Relaxed structures from a DFT study of an adlayer of N(CH3)2 on Ru/Si-terminated CsCl-type RuSi(110)

They can include metastable forms and reference structures, such as a clean host or a free molecule. Learned potentials proposed many of the starting structures, and made any amorphous part.

A slab (C16H48N8Ru32Si32), relaxed in rev-vdW-DF2 with the first 32 atoms held:
136
Lattice="10.1525 0 0 -3.3842 9.5719 0 0 0 25" pbc="T T F"
Ru 0.846 1.196 6
Si 3.384 1.196 6
Ru 5.922 1.196 6
Si 8.46 1.196 6
Si 0 3.59 6
Ru 2.538 3.59 6
Si 5.076 3.59 6
Ru 7.614 3.59 6
Ru -0.846 5.982 6
Si 1.692 5.982 6
Ru 4.23 5.982 6
Si 6.768 5.982 6
Si -1.692 8.375 6
Ru 0.846 8.375 6
Si 3.384 8.375 6
Ru 5.922 8.375 6
Si 0 0 8.072
Ru 2.538 0 8.072
Si 5.076 0 8.072
Ru 7.614 0 8.072
Ru -0.846 2.393 8.072
Si 1.692 2.393 8.072
Ru 4.23 2.393 8.072
Si 6.768 2.393 8.072
Si -1.692 4.786 8.072
Ru 0.846 4.786 8.072
Si 3.384 4.786 8.072
Ru 5.922 4.786 8.072
Ru -2.538 7.179 8.072
Si 0 7.179 8.072
Ru 2.538 7.179 8.072
Si 5.076 7.179 8.072
Ru 0.847 1.197 9.975
Ru 2.539 3.59 9.967
Ru 4.231 5.983 9.975
Ru 5.923 8.376 9.967
Si 3.338 1.24 10.193
Si 8.509 1.155 10.194
Si 0.105 3.509 10.152
Si 4.974 3.67 10.152
Si 1.74 5.941 10.194
Si 6.723 6.026 10.193
Si 3.49 8.295 10.152
Si -1.794 8.456 10.152
Ru 5.925 1.202 10.322
Ru 7.619 3.593 10.33
Ru -0.843 5.988 10.322
Ru 0.851 8.38 10.33
Si 6.231 2.815 12.201
Si -1.142 4.368 12.2
Si -0.538 7.6 12.201
Si 2.243 9.154 12.2
Ru 2.18 0.367 12.338
Ru -0.477 2.028 12.338
Ru 3.852 2.72 12.3
Ru 1.236 4.462 12.303
Ru 5.564 5.153 12.338
Ru 2.907 6.814 12.338
Ru 7.236 7.506 12.3
Ru 4.621 9.248 12.302
C 3.82 1.007 13.53
C 8.038 1.388 13.532
Si 1.59 2.437 13.545
Si 3.498 4.746 13.547
C 7.204 5.793 13.53
C 1.27 6.175 13.532
Si 4.974 7.223 13.546
Si -3.27 9.532 13.547
N 4.887 0.16 13.672
N 6.971 2.236 13.674
N 8.271 4.946 13.672
N 0.202 7.022 13.674
H -0.489 2.572 13.84
H 4.341 2.965 13.805
H 0.743 4.219 13.806
H 5.584 4.605 13.838
H 2.894 7.358 13.84
H -2.428 7.751 13.805
H 4.129 9.004 13.806
H -1.184 9.39 13.838
H 8.318 1.097 14.534
H 3.539 1.299 14.532
H 1.55 5.884 14.535
H 6.923 6.085 14.533
C 6.521 2.573 14.994
C -1.439 4.6 14.993
C -0.248 7.359 14.994
C 1.946 9.386 14.993
H 8.824 3.516 15.086
H 6.404 3.655 15.095
H 2.051 8.302 15.089
H -0.362 8.441 15.096
H 6.296 0.262 15.224
H 5.56 2.113 15.224
H -0.476 5.052 15.228
H -1.21 6.901 15.222
N 0.008 0.011 15.345
N 1.699 2.389 15.341
N 3.393 4.796 15.344
N 5.084 7.175 15.341
H 2.357 0.427 15.621
H -0.657 1.971 15.626
H 4.048 2.846 15.608
H 1.054 4.342 15.604
H 5.741 5.213 15.622
H 2.729 6.757 15.626
H 7.431 7.633 15.608
H 4.44 9.129 15.606
H 4.613 0.152 15.753
H 7.242 2.239 15.753
H 7.993 4.933 15.752
H 0.471 7.021 15.753
C 9.566 1.04 16.175
C 2.296 1.359 16.169
C 1.111 3.421 16.169
C 3.98 3.765 16.174
C 2.798 5.826 16.174
C 5.68 6.146 16.17
C 4.496 8.207 16.169
C -2.788 8.551 16.174
H 3.304 1.594 16.547
H 0.103 3.204 16.548
H 6.689 6.379 16.548
H 3.487 7.991 16.547
H 8.562 0.802 16.562
H 4.985 3.987 16.561
H 1.793 5.587 16.561
H -1.783 8.773 16.56
H 0.013 1.22 17.075
H 1.702 1.185 17.074
H 1.71 3.603 17.067
H 3.376 3.576 17.068
H 3.397 6.005 17.075
H 5.086 5.971 17.075
H 5.095 8.388 17.068
H 6.762 8.364 17.068

A slab (C16H48N8Ru32Si32), relaxed in rev-vdW-DF2 with the first 32 atoms held:
136
Lattice="10.1525 0 0 -3.3842 9.5719 0 0 0 25" pbc="T T F"
Ru 0.846 1.196 6
Si 3.384 1.196 6
Ru 5.922 1.196 6
Si 8.46 1.196 6
Si 0 3.59 6
Ru 2.538 3.59 6
Si 5.076 3.59 6
Ru 7.614 3.59 6
Ru -0.846 5.982 6
Si 1.692 5.982 6
Ru 4.23 5.982 6
Si 6.768 5.982 6
Si -1.692 8.375 6
Ru 0.846 8.375 6
Si 3.384 8.375 6
Ru 5.922 8.375 6
Si 0 0 8.072
Ru 2.538 0 8.072
Si 5.076 0 8.072
Ru 7.614 0 8.072
Ru -0.846 2.393 8.072
Si 1.692 2.393 8.072
Ru 4.23 2.393 8.072
Si 6.768 2.393 8.072
Si -1.692 4.786 8.072
Ru 0.846 4.786 8.072
Si 3.384 4.786 8.072
Ru 5.922 4.786 8.072
Ru -2.538 7.179 8.072
Si 0 7.179 8.072
Ru 2.538 7.179 8.072
Si 5.076 7.179 8.072
Ru 0.851 1.239 10.039
Ru 5.937 1.216 9.991
Ru 4.237 6.011 9.972
Ru 0.79 8.388 10.048
Ru 7.687 3.523 10.088
Ru 2.528 3.612 10.105
Si 5.035 3.578 10.088
Si 1.707 5.927 10.091
Si 6.829 5.89 10.113
Ru -0.743 5.973 10.132
Si 3.317 8.371 10.122
Ru 5.938 8.4 10.103
Si 8.452 1.127 10.2
Si 3.33 1.116 10.29
Si 0.021 3.618 10.401
Si -1.729 8.503 10.414
Si 6.667 2.592 12.038
Ru 5.707 4.826 11.982
Ru 2.52 7 12.024
Ru 7.53 6.993 12.024
Ru 4.32 2.302 12.075
Si 4.953 7.38 12.079
Si -0.043 7.245 12.159
Ru 3.759 9.516 12.155
Si 3.335 4.546 12.297
Ru 1 4.65 12.498
Ru -0.622 9.519 12.492
H -0.513 1.616 12.61
H 8.203 5.432 12.877
Si 1.614 9.466 13.182
N 7.669 1.881 13.384
C 9.109 2.106 13.437
H -0.771 3.188 13.376
N -0.07 6.108 13.634
N 5.987 7.244 13.582
H 6.297 9.293 13.758
H 6.132 5.087 13.927
C -1.455 5.743 13.868
H 4.159 9.115 14.227
H 9.516 1.716 14.388
Ru 3.198 2.618 14.383
H -1.564 4.812 14.438
C 5.774 6.047 14.404
H -1.964 6.54 14.423
C 6.388 8.39 14.372
H -2.714 8.269 14.62
Si 2.172 0.639 14.667
H 5.994 1.945 14.694
C 7.058 2.21 14.685
Si 1.42 3.834 14.735
H 4.719 5.895 14.655
C 0.487 6.728 14.838
H 1.583 6.763 14.771
H 7.115 3.296 14.877
H 0.108 7.759 14.879
N 2.157 9.188 14.866
H 3.617 7.652 15.078
C 3.514 8.753 15.051
H 6.362 6.118 15.333
H 5.809 8.492 15.303
H 7.574 1.676 15.501
H 0.184 6.188 15.738
H 8.81 3.444 15.752
H 3.929 9.158 15.996
C 1.517 9.224 16.143
H 0.453 9.453 16.051
N 1.438 0.093 16.203
H -1.381 7.622 16.177
N 0.583 4.106 16.281
H 3.497 6.102 16.44
Si 3.887 3.129 16.495
C -0.829 3.975 16.551
H 0.729 2.01 16.698
H -1.318 4.96 16.703
H 1.619 8.263 16.696
H 5.348 0.445 16.782
H 9.64 0.713 16.785
C -1.94 8.335 16.787
H 5.114 6.66 16.919
H 7.186 7.942 16.926
C 0.555 0.963 16.965
N 4.84 4.563 16.963
C 4.332 5.907 17.127
H 6.863 5.059 17.249
H 2.295 4.751 17.334
H 6.463 3.345 17.548
H -0.983 3.397 17.485
C 1.218 4.643 17.467
H 3.073 0.528 17.612
C 6.097 4.378 17.664
H 0.811 5.646 17.722
H -1.47 8.356 17.792
H 0.732 0.844 18.05
N 3.686 2.469 18.118
H 3.971 6.111 18.162
H 1.045 3.98 18.337
C 3.399 1.093 18.483
H 6.034 4.595 18.751
H 4.286 0.603 18.933
H 3.91 4.328 19.125
H 2.594 1.058 19.24
C 3.814 3.261 19.336
H 4.687 2.942 19.939
H 2.916 3.118 19.966

A slab (C16H48N8Ru32Si32), relaxed in rev-vdW-DF2 with the first 32 atoms held:
136
Lattice="10.1525 0 0 -3.3842 9.5719 0 0 0 25" pbc="T T F"
Ru 0.846 1.196 6
Si 3.384 1.196 6
Ru 5.922 1.196 6
Si 8.46 1.196 6
Si 0 3.59 6
Ru 2.538 3.59 6
Si 5.076 3.59 6
Ru 7.614 3.59 6
Ru -0.846 5.982 6
Si 1.692 5.982 6
Ru 4.23 5.982 6
Si 6.768 5.982 6
Si -1.692 8.375 6
Ru 0.846 8.375 6
Si 3.384 8.375 6
Ru 5.922 8.375 6
Si 0 0 8.072
Ru 2.538 0 8.072
Si 5.076 0 8.072
Ru 7.614 0 8.072
Ru -0.846 2.393 8.072
Si 1.692 2.393 8.072
Ru 4.23 2.393 8.072
Si 6.768 2.393 8.072
Si -1.692 4.786 8.072
Ru 0.846 4.786 8.072
Si 3.384 4.786 8.072
Ru 5.922 4.786 8.072
Ru -2.538 7.179 8.072
Si 0 7.179 8.072
Ru 2.538 7.179 8.072
Si 5.076 7.179 8.072
Ru 4.247 5.98 9.935
Ru 5.954 1.236 10.014
Ru 0.847 1.254 10.037
Ru 0.848 8.367 10.043
Ru 5.929 8.395 10.033
Ru 2.514 3.617 10.073
Si 5.014 3.614 10.083
Ru 7.657 3.581 10.097
Si 1.714 5.928 10.103
Si 3.371 8.361 10.127
Si 8.452 1.137 10.2
Ru -0.756 5.979 10.158
Si 6.836 5.978 10.213
Si 3.35 1.107 10.265
Si -1.677 8.539 10.258
Si -0.015 3.611 10.384
Ru 4.225 2.355 12.042
Si 6.581 2.604 11.97
Ru 5.655 4.913 12.018
Ru 2.641 6.937 12.041
Ru -2.599 7.361 11.999
Ru 4.046 9.418 12.116
Si 0.111 7.155 12.198
Si 3.256 4.495 12.377
Ru 0.917 4.605 12.395
Ru -0.53 9.453 12.435
Si 5.154 7.322 12.596
H 9.441 1.611 12.768
Si 1.786 9.202 12.983
H 8.297 5.073 13.325
N 7.408 1.791 13.37
C 8.831 1.97 13.608
H -1.059 3.053 13.719
N -0.016 6.056 13.689
H 6.424 4.974 13.829
H -1.985 6.811 13.879
C -1.423 5.831 13.992
Ru 2.788 2.628 14.236
N 5.48 6.862 14.309
H 5.574 1.826 14.447
H 9.134 1.431 14.524
H 4.247 9.214 14.511
Si 2.11 0.493 14.618
C 6.618 2.133 14.57
H 4.811 4.85 14.64
C 5.717 5.473 14.586
H 1.553 7.143 14.554
H 6.6 3.223 14.702
Si 0.882 3.582 14.681
N 2.166 9.081 14.717
C 0.832 6.369 14.838
H 6.188 8.768 14.771
H -1.569 5.535 15.036
H 1.464 5.523 15.155
C 6.143 7.765 15.209
C 3.495 8.896 15.244
H 7.17 7.44 15.377
H 0.254 8.762 15.445
H 7.046 1.674 15.466
H 8.132 3.538 15.509
H 6.267 5.345 15.54
H 3.686 7.842 15.461
H 3.403 5.866 15.58
H 0.243 6.674 15.708
C 1.24 9.075 15.808
N -0.055 3.866 16.16
H -1.229 7.514 16.248
H 5.649 7.829 16.2
N -1.898 9.528 16.204
H 3.638 9.47 16.18
H 4.547 0.497 16.269
Si 3.619 3.089 16.307
C 8.694 3.677 16.424
H 0.426 1.749 16.514
H 1.542 8.339 16.579
C 3.501 5.903 16.669
H 4.335 6.58 16.928
C -1.597 8.296 16.92
H 9.69 0.27 16.996
C 0.535 0.755 16.96
H 8.27 4.556 16.956
H 8.528 2.797 17.079
H 2.582 6.358 17.094
N 3.743 4.592 17.217
H 1.657 4.357 17.31
H 6.197 3.276 17.367
C 0.575 4.262 17.41
H -2.497 7.9 17.422
N 4.447 2.124 17.544
H -0.829 8.451 17.703
H 6.47 1.558 17.792
H 0.158 5.229 17.76
C 5.801 2.431 17.948
H 0.857 0.889 18.012
H 2.827 0.903 18.034
H 0.37 3.513 18.203
C 3.82 1.158 18.413
H 4.413 0.225 18.492
C 3.899 4.701 18.66
H 4.834 5.233 18.926
H 5.868 2.7 19.023
H 3.903 3.72 19.143
H 3.062 5.29 19.084
H 3.707 1.554 19.447

A slab (C16H48N8Ru32Si32), relaxed in rev-vdW-DF2 with the first 32 atoms held:
136
Lattice="10.1525 0 0 -3.3842 9.5719 0 0 0 25" pbc="T T F"
Ru 0.846 1.196 6
Si 3.384 1.196 6
Ru 5.922 1.196 6
Si 8.46 1.196 6
Si 0 3.59 6
Ru 2.538 3.59 6
Si 5.076 3.59 6
Ru 7.614 3.59 6
Ru -0.846 5.982 6
Si 1.692 5.982 6
Ru 4.23 5.982 6
Si 6.768 5.982 6
Si -1.692 8.375 6
Ru 0.846 8.375 6
Si 3.384 8.375 6
Ru 5.922 8.375 6
Si 0 0 8.072
Ru 2.538 0 8.072
Si 5.076 0 8.072
Ru 7.614 0 8.072
Ru -0.846 2.393 8.072
Si 1.692 2.393 8.072
Ru 4.23 2.393 8.072
Si 6.768 2.393 8.072
Si -1.692 4.786 8.072
Ru 0.846 4.786 8.072
Si 3.384 4.786 8.072
Ru 5.922 4.786 8.072
Ru -2.538 7.179 8.072
Si 0 7.179 8.072
Ru 2.538 7.179 8.072
Si 5.076 7.179 8.072
Ru 0.848 1.204 10.125
Ru 5.925 1.204 10.126
Ru 2.541 3.597 10.126
Ru 7.617 3.597 10.125
Ru -0.844 5.99 10.126
Ru 4.233 5.99 10.125
Ru 0.848 8.383 10.125
Ru 5.925 8.383 10.126
Si 3.397 1.215 10.219
Si 8.473 1.215 10.218
Si 0.013 3.608 10.219
Si 5.089 3.608 10.218
Si 1.705 6.001 10.218
Si 6.781 6.001 10.219
Si -1.68 8.394 10.218
Si 3.397 8.394 10.219
Si 5.058 0.014 12.123
Si 10.135 0.014 12.123
Si 1.673 2.407 12.123
Si 6.75 2.407 12.123
Si 3.366 4.8 12.123
Si 8.442 4.8 12.123
Si -0.018 7.193 12.123
Si 5.058 7.193 12.123
Ru 2.566 0.024 12.28
Ru 7.644 0.024 12.28
Ru -0.818 2.417 12.28
Ru 4.26 2.417 12.28
Ru 0.876 4.81 12.28
Ru 5.95 4.81 12.28
Ru -2.508 7.203 12.28
Ru 2.566 7.203 12.279
H 1.857 2.162 14.131
H 6.925 2.168 14.13
H -1.527 4.554 14.131
H 3.541 4.561 14.129
H 5.242 6.947 14.131
H 0.156 6.954 14.13
H -3.228 9.347 14.13
H 1.857 9.341 14.132
H 0.553 1.416 14.267
H 5.628 1.413 14.267
H 2.244 3.806 14.268
H 7.321 3.809 14.267
H -1.14 6.198 14.267
H 3.937 6.202 14.267
H 0.553 8.595 14.266
H 5.629 8.591 14.266
N 2.179 0.077 14.434
N 7.26 0.081 14.436
N 3.876 2.474 14.436
N 8.947 2.47 14.434
N 0.492 4.866 14.437
N 5.563 4.863 14.434
N 2.179 7.256 14.434
N 7.261 7.259 14.436
C 0.842 0.438 14.666
C 5.921 0.437 14.668
C 2.537 2.83 14.668
C 7.61 2.831 14.667
C -0.847 5.222 14.668
C 4.226 5.224 14.666
C 0.842 7.617 14.666
C 5.922 7.616 14.668
H 3.931 0.287 15.614
H 9.009 0.277 15.624
H 0.546 2.68 15.614
H 5.624 2.672 15.624
H 2.24 5.064 15.625
H 7.314 5.073 15.614
H -1.144 7.457 15.624
H 3.931 7.465 15.614
C 2.86 0.242 15.706
C 7.937 0.242 15.711
H 0.584 0.435 15.736
H 5.663 0.434 15.737
C -0.525 2.635 15.707
C 4.552 2.635 15.711
H 2.277 2.826 15.737
H 7.351 2.827 15.736
C 1.168 5.028 15.712
C 6.244 5.028 15.707
H -1.106 5.219 15.737
H 3.967 5.221 15.735
C -2.216 7.421 15.711
C 2.86 7.421 15.706
H 0.584 7.614 15.735
H 5.662 7.612 15.737
H 2.518 1.137 16.243
H 7.6 1.14 16.246
H -0.867 3.53 16.244
H 4.214 3.534 16.246
H 0.83 5.927 16.247
H 5.902 5.923 16.243
H -2.553 8.319 16.246
H 2.518 8.316 16.243
H 4.315 1.815 16.412
H 9.401 1.812 16.408
H 0.93 4.208 16.413
H 6.016 4.206 16.408
H 2.631 6.599 16.408
H 7.7 6.601 16.412
H -0.752 8.992 16.408
H 4.315 8.994 16.412

A slab (C16H48N8Ru32Si32), relaxed in rev-vdW-DF2 with the first 32 atoms held:
136
Lattice="10.1525 0 0 -3.3842 9.5719 0 0 0 25" pbc="T T F"
Ru 0.846 1.196 6
Si 3.384 1.196 6
Ru 5.922 1.196 6
Si 8.46 1.196 6
Si 0 3.59 6
Ru 2.538 3.59 6
Si 5.076 3.59 6
Ru 7.614 3.59 6
Ru -0.846 5.982 6
Si 1.692 5.982 6
Ru 4.23 5.982 6
Si 6.768 5.982 6
Si -1.692 8.375 6
Ru 0.846 8.375 6
Si 3.384 8.375 6
Ru 5.922 8.375 6
Si 0 0 8.072
Ru 2.538 0 8.072
Si 5.076 0 8.072
Ru 7.614 0 8.072
Ru -0.846 2.393 8.072
Si 1.692 2.393 8.072
Ru 4.23 2.393 8.072
Si 6.768 2.393 8.072
Si -1.692 4.786 8.072
Ru 0.846 4.786 8.072
Si 3.384 4.786 8.072
Ru 5.922 4.786 8.072
Ru -2.538 7.179 8.072
Si 0 7.179 8.072
Ru 2.538 7.179 8.072
Si 5.076 7.179 8.072
Ru 5.936 1.198 10.149
Ru 2.593 3.54 10.12
Ru 4.279 5.945 10.093
Ru -0.856 5.987 10.064
Si 1.7 5.978 10.113
Ru 0.795 8.421 10.11
Ru 5.87 8.419 10.119
Ru 0.823 1.209 10.179
Si 3.387 1.189 10.221
Si 0.003 3.586 10.199
Si 5.089 3.585 10.223
Ru 7.637 3.568 10.169
Si 6.77 5.986 10.167
Si -1.71 8.377 10.187
Si 3.377 8.387 10.171
Si 8.46 1.208 10.284
Ru 2.51 7.158 12.043
Ru 0.879 4.828 12.057
Ru 7.589 7.175 12.094
Si 10.138 0.009 12.207
Si 1.721 2.408 12.184
Si 6.791 2.362 12.213
Si 3.374 4.824 12.209
Si -1.656 4.879 12.155
Si -0.008 7.144 12.175
Si 5.055 7.141 12.152
Si 1.683 9.55 12.185
Ru 4.274 2.367 12.301
Ru 5.919 4.798 12.257
Ru -0.89 9.511 12.336
Ru 4.205 9.508 12.316
Ru -0.813 2.496 12.421
N 4.215 2.506 14.344
H 0.815 4.428 14.289
N 5.974 4.981 14.438
N -0.781 9.181 14.411
N 4.21 9.163 14.357
N -0.651 2.888 14.453
H 0.534 7.509 14.532
H 2.141 2.615 14.598
H 7.846 4.143 14.564
H 2.909 7.468 14.601
H 5.917 7.885 14.59
H 9.591 0.036 14.707
H 2.937 4.157 14.658
H 4.089 5.914 14.688
H 6.047 1.573 14.778
H 2.165 9.05 14.826
H 1.174 1.092 14.9
C 3.068 3.095 14.955
C 0.087 4.008 15.011
C 3.099 8.498 14.995
C 5.469 8.844 14.961
C 7.031 4.645 15.083
C -0.264 8.019 15.093
H 8.072 1.514 15.184
C 5.176 2.007 15.285
H -0.579 4.854 15.295
C 4.927 5.553 15.291
H -1.062 7.261 15.291
C 1.782 0.311 15.368
C 8.842 2.203 15.549
H 4.735 1.224 15.941
H 0.629 3.711 15.929
H 5.329 6.388 15.879
H -2.277 9.184 15.905
H 5.55 2.805 15.971
H 4.563 4.786 15.988
H 3.078 3.04 16.058
H 0.145 8.311 16.085
H 3.268 8.419 16.089
H 5.39 8.792 16.068
H 2.409 0.775 16.163
H 9.573 1.63 16.158
H 7.105 4.822 16.167
H 8.38 2.922 16.256
H 1.882 5.649 16.485
H 7.243 7.262 17.021
C 2.047 6.054 17.492
H 3.138 6.224 17.634
H 1.55 7.034 17.567
H -0.959 6.241 17.831
N 7.346 7.237 18.038
H -0.023 3.104 18.329
N 1.938 3.818 18.289
H 7.854 5.154 18.306
H 5.358 7.875 18.297
H 1.252 1.851 18.441
C -1.882 6.182 18.422
H 3.603 2.566 18.451
H 3.984 4.303 18.474
N 1.466 5.161 18.479
H 5.578 6.11 18.546
C 6.049 7.111 18.682
C 0.954 2.86 18.766
C 3.269 3.545 18.827
H -1.611 6.3 19.484
C 1.617 5.685 19.834
H 6.161 7.274 19.767
H 0.855 2.842 19.874
H 3.304 3.515 19.937
H 1.048 6.622 19.909
H 2.671 5.903 20.113
H 1.199 4.976 20.563
